Relaxed structures: amorphous SiO2/HfO2 with an oxide layer of 75% Ra and 25% Ce

Each slab has the added oxide between SiO2 below and HfO2 above. Learned potentials melted, quenched and relaxed it. DFT then relaxed only its middle, for up to 12 steps.

A slab (Ce2Hf24O106Ra6Si24), relaxed in r2SCAN:
162
Lattice="10.5 0 0 0 10.5 0 0 0 30" pbc="T T F"
O 1.267 0.123 5.287
O 0.49 7.967 5.392
O 6.557 0.323 5.482
O 2.345 2.781 5.459
O 9.202 10.196 5.528
O 3.813 0.568 5.599
O 9.549 5.747 5.78
Si 2.338 1.19 5.917
O 1.743 5.409 5.945
O 5.148 8.707 5.888
Si 0.176 9.542 5.859
O 7.135 4.186 6.105
Si 5.132 10.328 6.145
O 4.388 4.452 6.173
Si 0.481 6.482 6.178
O 7.004 6.656 6.201
Si 2.765 4.144 6.314
Si 7.849 10.387 6.413
Si 8.097 5.47 6.481
Si 6.256 7.944 6.82
Si 5.749 4.013 6.996
O 7.51 8.94 7.083
O 1.971 1.234 7.5
O 5.652 2.505 7.55
O 0.181 9.492 7.474
O 7.8 0.941 7.674
O 5.297 0.058 7.77
O 0.517 6.892 7.752
O 2.685 3.723 7.885
O 8.501 5.274 8.056
O 5.387 7.601 8.15
Si 6.307 1.23 8.322
O 5.978 4.854 8.386
Si 0.326 8.301 8.542
Si 2.272 2.344 8.63
Si 7.375 5.109 9.197
O 1.667 8.367 9.507
O 0.987 2.73 9.569
Si 5.343 6.987 9.632
O 9.554 8.342 9.58
O 3.373 1.83 9.677
O 4.104 5.932 9.764
O 6.225 1.401 9.922
O 8.103 4.021 10.126
O 6.828 6.377 10.062
O 1.823 0.008 10.832
O 5.077 8.06 10.802
O 2.2 4.615 11.045
Si 1.806 8.919 11.044
Si 2.891 1.167 11.099
Si 1.2 3.318 11.073
Si 3.737 5.151 11.132
Si 9.52 8.761 11.153
O 4.939 4.081 11.433
O 9.211 10.356 11.411
Si 5.803 1.012 11.457
Si 8.866 4.446 11.51
O 4.254 0.626 11.708
O 10.252 3.595 11.729
O 9.157 5.967 11.804
O 0.464 8.393 11.8
O 6.619 10.217 11.856
O 2.069 2.268 11.961
O 2.964 8.596 12.114
O 8.328 8.35 12.226
O 3.765 6.238 12.326
Si 4.369 7.78 12.257
O 6.109 2.141 12.579
O 7.656 4.081 12.555
Si 8.049 10.015 12.568
Si 6.009 3.748 12.658
Ce 7.342 6.511 13.421
O 5.385 7.945 13.463
O 5.743 4.733 13.871
Ra 0.893 5.991 13.933
O 8.161 10.452 14.048
O 8.643 6.103 14.692
Ra 8.803 2.651 15.311
O 0.603 1.438 15.396
O 4.086 2.362 15.449
O 0.125 4.49 15.8
O 0.37 7.272 15.995
Ra 5.381 0.105 16.074
Ce 2.139 2.413 16.273
Ra 9.745 9.668 16.292
Ra 5.378 4.418 16.581
Hf 9.636 5.916 16.932
O 7.665 0.867 16.955
O 8.153 7.524 17.017
O 8.081 4.482 17.062
O 2.873 4.397 17.172
O 2.951 0.525 17.259
Ra 2.446 7.798 17.648
O 0.719 5.807 18.536
O 9.044 2.525 18.747
O 6.188 9.534 18.658
O 0.837 9.68 18.704
O 1.491 2.502 18.843
O 6.399 2.625 18.756
O 6.262 5.941 18.761
O 8.74 9.535 18.817
O 8.82 6.042 18.926
Hf 7.594 7.797 18.927
Hf 7.781 0.849 18.951
Hf 7.847 4.215 19.096
Hf 2.305 4.537 19.08
Hf 2.354 0.461 19.17
O 3.385 6.277 19.449
O 3.405 9.22 19.571
O 4.039 3.978 20.008
O 4.036 1.048 20.162
Hf 10.398 2.499 20.327
Hf 5.08 5.891 20.342
Hf 5.116 9.659 20.34
Hf 5.299 2.527 20.432
Hf 10.261 6.133 20.421
Hf 10.192 9.461 20.371
O 9.214 0.814 20.528
O 9.226 4.226 20.595
O 8.932 7.793 20.569
O 6.06 7.772 20.706
O 6.509 0.77 20.782
O 6.479 4.302 20.848
O 1.21 4.351 20.836
O 0.984 7.759 20.844
O 1.195 0.76 20.873
O 5.238 2.538 22.504
O 10.492 2.532 22.499
O 5.235 6.032 22.489
O 10.483 6.036 22.503
O 5.238 9.527 22.497
O 10.485 9.527 22.505
O 2.516 2.53 22.698
O 7.764 2.534 22.692
O 2.509 6.032 22.691
O 7.762 6.035 22.701
O 2.513 9.53 22.692
O 7.763 9.535 22.705
Hf 1.4 0.78 22.984
Hf 6.651 0.784 22.988
Hf 1.399 4.281 22.982
Hf 6.648 4.285 22.983
Hf 1.395 7.781 22.986
Hf 6.65 7.783 22.983
Hf 3.984 2.531 24.087
Hf 9.235 2.534 24.081
Hf 3.986 6.031 24.074
Hf 9.233 6.033 24.09
Hf 3.984 9.529 24.08
Hf 9.236 9.533 24.091
O 0.029 0.783 24.454
O 2.837 0.779 24.511
O 5.277 0.781 24.455
O 8.089 0.79 24.516
O 0.028 4.285 24.454
O 2.837 4.283 24.508
O 5.278 4.288 24.455
O 8.086 4.282 24.511
O 0.027 7.784 24.464
O 2.837 7.781 24.507
O 5.277 7.778 24.45
O 8.085 7.784 24.517

A slab (Ce2Hf24O106Ra6Si24), relaxed in r2SCAN:
162
Lattice="10.5 0 0 0 10.5 0 0 0 30" pbc="T T F"
O 7.506 3.908 5.267
O 10.264 2.8 5.544
O 5.923 6.235 5.457
Si 6.281 4.722 6.028
Si 8.931 3.667 6.053
O 4.933 3.802 6.1
O 3.517 6.931 6.086
O 5.306 8.948 6.099
O 1.143 0.468 6.175
O 2.437 2.69 6.181
Si 5.055 7.336 6.322
O 4.754 1.205 6.392
O 9.44 5.187 6.363
Si 0.943 2.064 6.46
O 1.452 8.335 6.581
Si 3.985 2.627 6.729
O 1.377 5.684 6.906
Si 2.263 7.018 7.089
Si 4.836 10.209 7.057
Si 1.723 9.815 7.159
O 8.547 2.899 7.436
O 6.855 5.044 7.517
O 3.308 9.922 7.485
Si 10.419 5.594 7.584
O 5.298 7.05 7.91
O 0.447 2.175 8.029
O 3.798 2.827 8.334
O 10.167 6.987 8.361
O 5.816 10.239 8.363
Si 6.586 6.3 8.502
Si 9.658 3 8.615
O 7.691 7.498 8.567
O 1.031 9.946 8.581
O 2.628 7.058 8.669
O 10.247 4.505 8.767
Si 9.108 7.722 9.357
O 9.334 1.652 9.647
O 9.308 9.349 9.583
O 3.373 4.94 9.654
Si 10.497 10.451 9.718
Si 3.766 3.388 9.866
Si 5.643 10.377 9.95
O 6.489 5.684 9.979
Si 2.736 6.335 10.106
O 4.197 0.414 10.311
O 5.319 3.33 10.361
O 6.859 0.84 10.469
O 7.848 3.404 10.522
O 5.868 8.938 10.721
Si 8.089 1.811 10.797
Si 6.496 4.302 10.82
O 1.299 6.128 10.829
O 9.329 7.058 10.825
O 3.6 7.451 10.891
O 2.835 2.671 10.955
O 0.642 0.368 11.089
Si 4.721 8.239 11.694
Si 0.038 6.479 11.788
Ce 2.932 0.689 12.059
O 8.648 1.404 12.203
O 3.805 5.141 12.22
O 6.422 4.739 12.369
O 9.958 5.195 12.588
O 5.571 7.203 12.635
O 4.17 9.399 12.644
Si 5.168 5.644 12.936
O 0.566 7.547 12.882
Hf 10.345 1.097 13.35
O 1.634 2.093 13.33
O 9.46 9.614 13.266
O 4.51 1.79 13.383
Ra 6.886 10 13.414
O 1.401 10.045 13.564
Ce 3.016 3.807 13.758
Si 0.294 8.857 13.802
O 9.604 2.978 14.068
Si 10.103 4.54 14.101
O 1.193 4.662 14.5
O 4.822 5.348 14.462
O 6.739 2.295 14.817
Si 5.165 1.914 14.912
O 9.181 5.216 15.248
O 9.904 0.76 15.299
O 0.172 8.562 15.393
O 5.069 0.447 15.647
O 4.103 2.954 15.578
Hf 8.509 2.339 15.945
O 7.596 8.716 16.078
Ra 6.493 6.052 16.297
Hf 9.284 9.66 16.504
O 7.863 0.672 16.787
Ra 2.096 1.494 16.799
O 10.357 2.955 16.873
Hf 6.057 9.793 17.011
Ra 2.374 7.639 17.14
O 5.086 8.147 17.123
O 7.811 3.758 17.226
Hf 9.793 4.81 17.233
O 0.152 6.397 17.759
O 9.827 9.695 18.376
O 2.51 10.054 18.372
O 5.715 4.93 18.596
O 2.758 5.526 18.785
O 6.082 10.257 18.872
O 2.667 2.602 19.045
O 9.272 4.478 19.152
Hf 4.007 3.997 19.347
Hf 7.256 3.776 19.362
O 8.434 7.496 19.786
O 7.951 1.995 19.897
O 5.517 2.678 19.946
O 3.133 7.995 20.109
Hf 2.675 9.88 20.247
Ra 5.824 7.506 20.28
Hf 9.568 9.084 20.253
Ra 0.15 2.317 20.356
Hf 6.323 0.882 20.483
Hf 9.498 5.971 20.507
Hf 2.235 6.277 20.548
O 0.429 7.492 20.538
O 0.741 4.917 21.034
O 7.709 4.964 21.001
O 3.942 5.053 21.029
O 7.852 9.986 21.035
O 0.755 10.157 20.959
O 4.459 10.326 21.024
O 2.514 1.012 22.688
O 6.015 1.016 22.688
O 9.515 1.011 22.689
O 2.513 6.259 22.672
O 6.011 6.263 22.671
O 9.517 6.26 22.675
O 2.514 3.73 22.872
O 6.016 3.735 22.875
O 9.518 3.73 22.87
O 2.513 8.985 22.879
O 6.016 8.988 22.882
O 9.513 8.984 22.879
Hf 0.766 4.847 23.154
Hf 4.264 4.846 23.153
Hf 7.768 4.846 23.151
Hf 0.764 10.099 23.171
Hf 4.264 10.098 23.17
Hf 7.765 10.1 23.172
Hf 2.515 2.262 24.27
Hf 6.016 2.264 24.27
Hf 9.517 2.264 24.269
Hf 2.513 7.505 24.261
Hf 6.014 7.506 24.261
Hf 9.514 7.508 24.262
O 0.768 0.965 24.646
O 4.266 0.964 24.645
O 7.766 0.967 24.647
O 0.767 6.21 24.631
O 4.263 6.209 24.629
O 7.763 6.212 24.625
O 0.765 3.409 24.688
O 4.264 3.407 24.686
O 7.768 3.409 24.685
O 0.762 8.652 24.692
O 4.262 8.65 24.69
O 7.765 8.652 24.694

A slab (Ce2Hf24O106Ra6Si24), relaxed in r2SCAN:
162
Lattice="10.5 0 0 0 10.5 0 0 0 30" pbc="T T F"
O 0.204 5.249 5.277
O 2.096 7.242 5.41
O 9.776 2.42 5.531
O 10 7.893 5.632
O 7.37 8.236 5.615
O 7.091 1.838 5.677
O 4.869 7.239 5.746
O 8.949 10.359 5.741
Si 0.604 6.722 5.897
Si 10.411 3.842 6.114
Si 8.625 1.405 6.163
Si 8.78 8.806 6.213
O 4.255 3.054 6.282
Si 3.409 7.758 6.255
O 3.461 9.398 6.279
Si 6.324 7.329 6.468
Si 5.748 2.313 6.564
O 1.421 3.504 6.696
O 7.015 5.874 6.657
O 9.135 4.276 7.026
O 5.224 0.851 7.086
Si 2.862 2.906 7.203
Si 3.783 0.12 7.31
O 2.651 1.291 7.273
O 6.499 3.457 7.437
Si 7.624 4.631 7.481
O 0.657 6.54 7.514
O 3.221 7.095 7.733
O 8.755 1.414 7.806
O 6.136 8.044 7.931
O 8.639 8.682 7.862
Si 1.826 6.92 8.556
O 3.176 3.6 8.662
Si 7.291 8.768 8.821
O 3.758 9.966 8.771
O 7.843 4.937 9.044
O 1.531 8.468 9.113
O 7.026 10.352 9.069
Si 8.187 1.007 9.29
O 5.503 3.372 9.695
O 1.927 6.013 9.85
Si 2.685 9.381 9.829
O 7.765 2.41 9.987
Si 7.022 3.844 9.994
Si 3.948 3.44 10.075
O 7.597 8.074 10.251
O 9.173 0.384 10.431
O 1.943 0.064 10.652
O 3.51 2.091 10.864
O 10.058 7.064 10.921
O 3.315 8.417 10.958
O 3.885 4.587 11.192
Si 8.693 7.712 11.422
O 6.885 4.482 11.461
Ce 1.588 7.1 11.651
Si 2.603 1.065 11.756
Si 8.661 0.071 11.982
O 9.32 4.616 12.08
O 7.094 0.137 12.182
O 1.555 4.557 12.188
O 9.16 9.028 12.289
O 7.828 6.764 12.446
O 1.358 1.773 12.494
Si 7.854 5.123 12.613
Si 3.171 4.759 12.655
O 3.53 0.425 12.89
O 3.214 6.373 12.892
Ra 5.22 8.615 12.86
Si 0.142 4.681 12.992
O 9.424 1.06 13.051
Ra 5.856 2.236 13.087
Si 0.236 1.791 13.636
O 3.742 3.867 13.823
O 0.279 6.056 13.792
O 10.476 3.375 13.958
O 7.337 4.587 14.002
O 2.839 8.609 14.852
O 5.161 0.467 15.072
O 0.749 1.251 15.069
Ce 3.209 0.487 15.386
O 5.269 7.621 15.399
Ra 0.126 8.033 15.67
Si 3.812 7.966 15.999
Ra 5.615 5.043 16.058
O 9.144 10.055 16.139
Ra 0.266 4.524 16.375
O 3.374 2.152 16.847
O 3.278 6.668 16.868
Ra 6.736 9.603 16.93
Hf 10.284 0.809 16.967
O 8.898 6.27 16.951
O 3.917 9.278 17.032
O 1.392 10.001 17.001
O 9.202 2.595 17.105
O 6.348 7.327 18.413
O 6.529 1.32 18.477
O 1.292 1.501 18.523
O 4.305 4.486 18.455
O 1.4 7.65 18.535
O 1.759 4.408 18.645
Hf 2.559 9.574 18.601
Hf 3.081 2.655 18.726
O 7.214 4.373 18.657
Hf 8.139 6.408 18.715
Hf 8.119 2.49 18.812
O 9.322 0.652 18.901
Hf 3.044 6.182 18.918
O 3.762 0.567 19.281
O 9.026 8.159 19.321
O 3.765 8.154 19.438
O 9.777 5.784 19.81
O 9.662 2.903 20.128
Hf 5.658 4.406 20.104
Hf 0.219 7.716 20.122
Hf 5.554 1.005 20.186
Hf 0.286 1.115 20.179
Hf 5.59 7.744 20.212
O 4.446 2.763 20.283
Hf 0.556 4.362 20.287
O 4.418 6.004 20.428
O 1.223 9.677 20.383
O 6.358 9.634 20.574
O 1.707 2.629 20.722
O 6.947 2.596 20.692
O 1.691 6.135 20.685
O 6.955 6.151 20.697
O 0.443 0.888 22.334
O 5.691 0.887 22.335
O 0.442 4.386 22.332
O 5.691 4.387 22.337
O 0.441 7.892 22.333
O 5.692 7.886 22.333
O 2.97 0.891 22.529
O 8.22 0.884 22.534
O 2.97 4.39 22.53
O 8.218 4.383 22.53
O 2.969 7.892 22.526
O 8.219 7.888 22.532
Hf 1.856 2.64 22.817
Hf 7.104 2.634 22.82
Hf 1.855 6.141 22.814
Hf 7.105 6.135 22.819
Hf 1.853 9.641 22.815
Hf 7.105 9.636 22.82
Hf 4.439 0.888 23.92
Hf 9.693 0.886 23.922
Hf 4.441 4.389 23.922
Hf 9.692 4.385 23.917
Hf 4.439 7.889 23.917
Hf 9.692 7.888 23.92
O 0.487 2.639 24.29
O 3.294 2.64 24.346
O 5.736 2.636 24.294
O 8.545 2.637 24.347
O 0.488 6.14 24.287
O 3.295 6.141 24.341
O 5.738 6.14 24.293
O 8.547 6.135 24.342
O 0.483 9.641 24.289
O 3.289 9.64 24.345
O 5.73 9.636 24.288
O 8.54 9.637 24.353

A slab (Ce2Hf24O106Ra6Si24), relaxed in r2SCAN:
162
Lattice="10.5 0 0 0 10.5 0 0 0 30" pbc="T T F"
O 7.592 0.254 5.302
O 5.003 0.852 5.293
O 8.409 8.034 5.308
O 10.147 10.115 5.528
O 2.281 0.068 5.579
O 4.732 4.597 5.742
O 7.334 5.437 5.68
O 6.743 2.852 5.848
Si 8.635 9.6 5.83
Si 6.46 1.243 5.963
O 3.147 2.494 6.046
O 2.041 4.934 6.016
Si 3.574 0.929 6.091
O 9.927 5.965 6.113
Si 8.407 6.592 6.138
Si 6.264 4.363 6.298
Si 3.355 4.049 6.431
Si 0.918 10.482 6.477
Si 0.693 5.272 6.884
O 0.814 1.424 7.199
O 8.428 9.501 7.439
O 0.218 3.897 7.548
O 3.861 0.274 7.567
O 6.341 0.931 7.555
O 7.872 6.981 7.63
O 5.873 8.886 7.746
O 0.94 9.397 7.681
O 6.105 4.55 7.929
O 3.555 4.084 8.056
O 1.153 6.205 8.111
Si 7.405 8.448 8.135
Si 5.293 10.36 8.207
Si 0.314 2.493 8.29
O 9.287 2.164 8.683
Si 4.897 4.13 8.97
Si 0.736 9.642 9.269
O 1.226 2.639 9.605
Si 0.78 6.635 9.612
O 9.752 10.246 9.591
O 7.712 8.234 9.748
O 5.321 2.772 9.765
O 5.116 10.251 9.79
O 1.849 0.061 9.936
O 0.871 8.196 9.924
Si 9.171 1.211 10.014
O 4.61 5.378 9.999
O 9.741 6.311 10.083
O 7.541 1.099 10.307
O 2.006 5.98 10.432
O 3.934 7.931 10.621
Si 8.534 7.212 10.742
Si 6.445 2.252 10.832
Si 3.55 6.35 10.763
O 7.421 3.51 11.14
Si 4.577 9.386 11.068
O 9.884 1.497 11.45
Ce 1.796 1.587 11.399
O 7.514 6.154 11.443
O 9.11 8.197 11.933
O 3.619 10.376 11.913
O 5.868 9.053 12.012
O 5.843 1.489 12.112
O 3.178 3.31 12.066
Si 7.624 4.712 12.195
O 3.547 5.992 12.354
Ce 7.622 10.255 12.51
O 9.111 4.605 12.858
Si 2.919 4.595 12.993
O 6.362 4.598 13.213
O 1.31 4.739 13.309
Hf 4.255 1.071 13.556
O 2.255 1.332 13.645
Si 9.447 8.177 13.602
Si 10.314 5.135 13.883
O 10.187 6.763 13.939
O 10.304 9.454 13.979
O 7.859 0.813 14.062
Ra 5.202 7.468 14.236
O 7.928 8.284 14.208
O 3.866 4.603 14.335
Si 5.449 4.066 14.504
Ra 10.271 1.803 14.722
O 5.264 2.482 14.668
O 4.744 10.143 14.69
O 10.042 4.468 15.293
O 6.058 4.862 15.728
Ra 8.233 6.25 16.443
Ra 1.528 9.305 16.441
Ra 6.875 10.372 16.491
O 5.518 7.971 16.775
O 10.163 0.618 17.088
O 10.363 7.673 17.369
Ra 4.885 4.025 17.961
O 6.521 6.14 18.567
O 6.085 1.772 18.726
Hf 5.128 7.65 18.657
O 8.643 2.47 18.837
O 3.612 6.264 18.766
O 3.328 1.991 18.862
O 3.447 9.337 18.887
O 8.579 9.369 18.916
O 5.986 9.548 18.933
Hf 9.768 0.629 18.999
O 9.15 5.773 19.092
Hf 9.99 7.816 19.249
Hf 4.678 0.526 19.462
Hf 9.922 3.906 19.477
O 0.628 9.673 19.484
O 1.35 4.399 19.72
O 0.474 2.04 19.879
O 1.16 7.319 20.252
Hf 7.2 2.279 20.437
Hf 2.319 2.528 20.448
O 6.412 4.109 20.381
Hf 2.615 5.882 20.427
Hf 7.377 5.896 20.392
Hf 2.283 9.127 20.512
O 6.212 7.591 20.566
Hf 7.278 9.355 20.556
O 8.621 0.62 20.885
O 3.185 0.56 20.98
O 6 0.604 20.995
O 3.518 4.1 20.994
O 3.554 7.638 21.046
O 8.717 7.664 20.96
O 8.873 4.025 21.054
O 2.28 2.351 22.635
O 7.529 2.354 22.646
O 2.277 5.855 22.64
O 2.276 9.346 22.635
O 7.523 9.35 22.648
O 7.525 5.857 22.652
O 4.809 2.35 22.837
O 10.056 2.352 22.841
O 4.807 5.85 22.833
O 10.053 5.852 22.84
O 4.805 9.348 22.842
O 10.052 9.347 22.844
Hf 3.695 0.599 23.119
Hf 8.944 0.6 23.13
Hf 3.693 4.1 23.118
Hf 8.941 4.101 23.133
Hf 3.69 7.598 23.121
Hf 8.938 7.6 23.135
Hf 1.034 2.348 24.224
Hf 6.278 2.349 24.23
Hf 1.028 5.849 24.226
Hf 6.273 5.849 24.233
Hf 1.032 9.346 24.225
Hf 6.277 9.348 24.233
O 2.327 0.596 24.589
O 7.574 0.602 24.601
O 2.327 4.095 24.593
O 5.13 4.102 24.65
O 7.573 4.097 24.608
O 2.327 7.602 24.599
O 7.573 7.604 24.613
O 5.131 0.601 24.652
O 10.387 0.6 24.653
O 10.386 4.102 24.655
O 5.13 7.596 24.652
O 10.384 7.597 24.657

A slab (Ce2Hf24O106Ra6Si24), relaxed in r2SCAN:
162
Lattice="10.5 0 0 0 10.5 0 0 0 30" pbc="T T F"
O 1.678 7.81 5.176
O 2.26 10.498 5.409
O 1.025 2.388 5.618
O 9.948 6.637 5.641
O 1.518 5.007 5.674
O 4.038 8.484 5.828
O 7.526 5.428 5.947
Si 2.509 8.99 5.934
Si 1.042 6.544 5.957
Si 2.102 1.363 6.284
O 3.497 2.172 6.274
O 5.747 3.474 6.348
O 5.216 6.1 6.309
O 5.687 0.768 6.434
Si 0.705 3.779 6.393
O 9.637 4.157 6.367
Si 9.001 5.64 6.495
Si 6.244 4.941 6.794
Si 4.938 7.596 6.836
Si 4.978 2.168 6.888
O 6.199 8.6 7.108
O 2.074 9.091 7.487
O 1.365 6.654 7.556
Si 6.011 10.142 7.575
O 1.629 1.094 7.832
O 0.963 3.523 7.996
O 8.922 6.267 7.987
O 7.383 0.137 8.243
O 4.189 7.248 8.205
O 9.574 1.588 8.292
O 6.573 4.87 8.401
O 4.911 2.234 8.531
Si 1.471 7.997 8.482
Si 0.591 2.062 8.636
O 4.709 10.22 8.601
O 10.448 8.305 8.909
Si 8.236 1.189 9.111
Si 9.272 7.269 9.316
O 7.298 2.49 9.398
Si 7.483 4.108 9.5
Si 3.857 7.235 9.798
O 2.283 7.6 9.811
O 9.015 4.18 9.941
O 8.166 8.314 9.96
Si 4.24 9.988 10.082
O 0.842 1.83 10.2
O 2.729 10.459 10.267
O 4.665 8.489 10.366
O 8.45 0.443 10.524
O 9.71 6.43 10.622
Ce 5.017 2.603 10.748
O 6.513 4.612 10.687
O 4.238 6.181 10.958
Si 1.941 1.1 11.145
O 5.163 0.197 11.239
Si 8.405 9.437 11.158
Si 9.63 4.943 11.305
O 3.045 2.229 11.547
O 0.416 4.397 11.967
O 9.714 9.264 12.056
O 7.142 9.287 12.193
Si 6.763 4.687 12.318
O 1.302 0.391 12.415
O 8.371 4.891 12.439
O 5.975 3.322 12.639
Si 4.579 6.669 12.566
Si 5.63 9.714 12.578
O 6.095 6.068 12.829
O 4.786 8.33 12.87
Si 0.248 9.879 13.235
O 3.46 6.072 13.479
O 5.462 0.334 13.684
Ra 2.03 3.663 13.86
O 0.869 8.634 13.979
O 9.982 0.409 14.222
Ra 8.523 7.355 14.548
Si 5.268 0.913 15.229
O 4.718 2.439 15.35
Ra 3.033 7.802 15.492
O 4.175 10.362 15.843
O 6.714 0.78 15.928
O 5.509 5.153 16.059
O 6.377 8.229 16.084
Hf 10.204 0.378 16.245
O 9.03 9.131 16.31
O 2.301 4.482 16.389
O 0.095 2.38 16.515
O 8.047 5.905 16.695
Hf 4.238 3.846 16.843
O 1.454 10.229 16.755
Ra 7.921 3.228 17.037
Hf 7.26 9.738 17.205
Hf 6.311 6.605 17.32
O 2.979 2.19 17.448
Hf 3.337 0.299 17.621
O 4.191 6.709 17.712
O 8.837 0.534 17.86
Hf 1.255 3.385 17.852
O 5.503 3.546 18.347
O 5.409 0.105 18.422
O 7.125 8.241 18.601
O 10.054 4.231 18.78
Ra 10.475 8.385 18.755
O 2.695 9.548 18.93
O 2.798 4.387 19.001
O 6.126 5.798 19.408
O 1.451 2.198 19.558
Hf 3.797 6.151 19.551
O 2.089 7.091 19.945
O 7.095 2.099 20.064
Hf 5.794 0.572 20.324
Hf 6.002 3.761 20.316
O 9.06 6.888 20.272
Ra 9.606 1.314 20.47
Hf 9.664 5.083 20.541
O 4.485 2.204 20.552
O 4.629 7.622 20.636
Hf 2.695 3.226 20.704
Ce 6.839 7.588 20.683
Hf 2.733 8.836 20.765
O 7.396 9.845 21.002
O 4.277 4.697 21.145
O 7.844 4.521 21.156
O 0.966 9.731 21.177
O 0.962 4.472 21.25
O 4.316 10.062 21.264
O 2.617 8.464 22.846
O 6.114 8.466 22.846
O 9.617 8.469 22.844
O 2.615 3.213 22.857
O 6.117 3.214 22.858
O 9.617 3.215 22.86
O 2.616 0.49 23.04
O 6.116 0.49 23.044
O 9.616 0.495 23.042
O 6.117 5.738 23.05
O 9.617 5.74 23.04
O 2.617 5.737 23.051
Hf 0.865 4.623 23.341
Hf 4.366 4.624 23.342
Hf 7.867 4.623 23.342
Hf 0.865 9.875 23.328
Hf 4.365 9.874 23.326
Hf 7.866 9.877 23.327
Hf 2.616 1.956 24.436
Hf 6.116 1.956 24.438
Hf 9.617 1.956 24.44
Hf 2.617 7.212 24.433
Hf 6.117 7.213 24.432
Hf 9.617 7.211 24.427
O 0.867 3.249 24.813
O 4.365 3.249 24.811
O 7.865 3.249 24.814
O 0.865 8.502 24.798
O 4.364 8.503 24.799
O 7.863 8.502 24.796
O 0.866 0.807 24.858
O 4.364 0.807 24.856
O 7.866 0.807 24.86
O 0.862 6.062 24.862
O 4.367 6.062 24.865
O 7.87 6.063 24.862

A slab (Ce2Hf24O106Ra6Si24), relaxed in r2SCAN:
162
Lattice="10.5 0 0 0 10.5 0 0 0 30" pbc="T T F"
O 5.72 2.302 5.325
O 0.426 2.668 5.26
O 3.056 2.138 5.382
O 8.345 2.953 5.413
O 6.562 4.777 5.891
Si 6.883 3.196 6.02
Si 9.728 3.36 6.121
Si 4.426 1.811 6.173
Si 1.737 2.535 6.216
O 10.031 4.957 6.246
O 4.343 6.039 6.215
O 3.531 8.483 6.293
O 1.696 6.511 6.394
O 4.562 0.267 6.55
Si 3.181 6.99 6.795
Si 5.746 5.693 6.94
O 1.871 3.975 6.984
Si 0.891 5.282 7.086
O 1.403 1.349 7.292
O 6.633 6.939 7.428
Si 4.098 9.515 7.416
O 4.299 2.592 7.596
O 6.863 2.815 7.615
O 9.836 2.84 7.675
O 9.449 0.381 8.15
Si 0.095 1.511 8.248
O 5.412 4.876 8.301
O 5.341 8.984 8.305
Si 5.512 3.273 8.415
O 3.284 7.019 8.43
O 7.892 8.933 8.477
O 0.522 5.616 8.624
Si 6.588 8.017 8.632
O 2.936 9.624 8.568
Si 8.732 10.009 9.332
Si 2.869 8.244 9.468
O 0.581 1.677 9.767
O 5.617 2.959 9.986
O 6.141 7.296 9.978
Si 0.71 6.21 10.094
O 1.5 7.633 10.059
O 7.891 0.601 10.189
O 9.61 9.201 10.448
O 9.821 6.584 10.773
O 3.633 8.704 10.85
O 1.421 5.076 11.022
O 6.947 5.081 11.138
Si 0.759 1.294 11.312
Si 6.243 3.615 11.355
Si 6.588 6.682 11.392
O 1.859 0.107 11.48
Si 9.441 7.98 11.57
Si 8.14 1.164 11.701
O 7.503 2.649 11.795
O 7.861 7.625 11.796
Si 3.246 9.876 11.903
O 9.774 1.119 11.97
O 1.498 2.542 12.058
O 4.524 0.388 12.183
Si 1.208 4.149 12.329
O 5.064 3.697 12.453
O 7.245 0.157 12.642
O 5.697 6.747 12.683
O 10.102 8.13 13
O 10.264 4.179 13.051
Si 5.793 0.393 13.295
O 2.36 4.455 13.4
O 2.969 9.183 13.365
Ce 3.788 2.816 14.045
Ra 8.208 5.837 13.981
Ra 3.599 6.594 13.978
O 5.714 1.731 14.171
O 5.347 9.684 14.337
O 8.831 1.751 14.585
Hf 10.251 2.934 14.704
Si 3.725 9.805 14.711
O 3.197 0.797 14.863
O 1.556 2.84 15.609
Ra 0.01 8.927 15.742
O 4.408 3.97 15.773
O 9.653 4.318 15.97
O 3.433 8.87 15.955
O 1.738 6.602 16.093
O 8.633 7.155 16.161
O 6.767 4.996 16.517
Ra 7.255 2.211 16.614
O 4.62 6.419 16.631
Si 5.184 4.92 16.906
Ra 6.439 8.63 16.935
Ce 1.292 4.67 16.981
O 9.795 0.892 17.145
Hf 3.003 7.463 17.539
Hf 8.514 5.753 17.613
Ra 2.669 1.011 17.655
O 5.389 0.472 17.76
O 10.398 5.73 18.333
O 1.863 8.855 18.338
O 4.893 4.244 18.369
O 2.469 5.769 18.483
O 8.203 3.986 18.558
O 4.567 8.157 18.741
O 9.869 8.932 18.768
O 1.234 3.434 18.942
Hf 9.535 0.415 18.97
O 7.707 6.998 18.962
O 7.655 10.13 19.163
Hf 5.735 0.519 19.654
O 1.009 0.668 19.741
O 4.032 1.738 19.93
O 6.577 2.232 20.063
Hf 1.071 5.663 20.079
Hf 8.485 8.331 20.232
Hf 1.048 8.893 20.236
O 9.385 2.003 20.304
Hf 4.615 3.57 20.291
Hf 8.044 3.573 20.425
O 10.253 7.206 20.548
Hf 0.802 2.507 20.59
O 2.393 7.193 20.57
Hf 4.162 8.171 20.642
O 2.76 4.357 20.942
O 5.977 9.404 20.913
O 2.949 9.671 20.927
O 10.053 4.389 20.953
O 6.301 4.594 20.997
O 9.785 9.769 21.044
O 1.072 3.2 22.618
O 4.574 3.2 22.615
O 8.082 3.198 22.618
O 8.077 8.447 22.61
O 1.071 8.451 22.607
O 4.573 8.452 22.608
O 1.071 0.478 22.802
O 4.576 0.478 22.804
O 8.075 0.475 22.799
O 1.07 5.725 22.81
O 4.571 5.724 22.811
O 8.074 5.724 22.81
Hf 2.819 4.611 23.101
Hf 6.322 4.612 23.102
Hf 9.822 4.607 23.105
Hf 2.822 9.864 23.088
Hf 6.324 9.861 23.091
Hf 9.823 9.858 23.088
Hf 1.072 1.943 24.197
Hf 4.575 1.947 24.197
Hf 8.075 1.94 24.197
Hf 1.071 7.199 24.194
Hf 4.57 7.2 24.194
Hf 8.073 7.197 24.196
O 2.822 0.796 24.616
O 6.327 0.796 24.62
O 9.821 0.791 24.618
O 2.824 3.238 24.572
O 6.322 3.238 24.571
O 9.823 3.235 24.58
O 9.82 6.048 24.627
O 2.819 6.05 24.624
O 6.322 6.052 24.624
O 2.819 8.491 24.56
O 6.319 8.492 24.566
O 9.822 8.49 24.566
